Relaxed crystal structures

SrAu2S2 (I41/amd), relaxed in HSEsol:
{"group": "I4_1/amd", "origin": 2, "cell": {"a": 6.15, "c": 12.485}, "sites": [["Sr", "4a", 0, 0.75, 0.125], ["Au", "8d", 0, 0, 0.5], ["S", "8e", 0, 0.25, 0.1131]]}

Ba2B4Se13 (P21/c), relaxed in r2SCAN:
{"group": "P2_1/c", "cell": {"a": 12.89, "b": 11.791, "c": 13.103, "beta": 103.54}, "sites": [["Ba", "4e", 0.1028, 0.1008, 0.2197], ["Ba", "4e", 0.3624, 0.5909, 0.1081], ["B", "4e", 0.0299, 0.726, 0.0876], ["B", "4e", 0.2167, 0.2204, 0.52], ["B", "4e", 0.2368, 0.7314, 0.2948], ["B", "4e", 0.4842, 0.7269, 0.3993], ["Se", "4e", 0.0395, 0.1501, 0.8381], ["Se", "4e", 0.0864, 0.1153, 0.4878], ["Se", "4e", 0.1026, 0.6823, 0.4905], ["Se", "4e", 0.1323, 0.6254, 0.1951], ["Se", "4e", 0.1655, 0.6734, 0.8915], ["Se", "4e", 0.1849, 0.1131, 0.9844], ["Se", "4e", 0.2821, 0.2061, 0.6777], ["Se", "4e", 0.2976, 0.6422, 0.7144], ["Se", "4e", 0.3107, 0.1433, 0.433], ["Se", "4e", 0.3543, 0.621, 0.3706], ["Se", "4e", 0.419, 0.1545, 0.1857], ["Se", "4e", 0.4415, 0.6087, 0.8637], ["Se", "4e", 0.4552, 0.2255, 0.9426]]}

Ag3SbO4 (C2221), relaxed in r2SCAN:
{"group": "C222_1", "cell": {"a": 10.133, "b": 9.993, "c": 8.767}, "sites": [["Ag", "8c", 0.0986, 0.0851, 0.6319], ["Ag", "8c", 0.3752, 0.3601, 0.6471], ["Ag", "8c", 0.6757, 0.1219, 0.623], ["Sb", "8c", 0.3953, 0.8835, 0.6182], ["O", "8c", 0.2015, 0.1206, 0.3747], ["O", "8c", 0.0988, 0.1883, 0.9086], ["O", "8c", 0.4037, 0.0866, 0.6088], ["O", "8c", 0.0943, 0.3836, 0.6506]]}
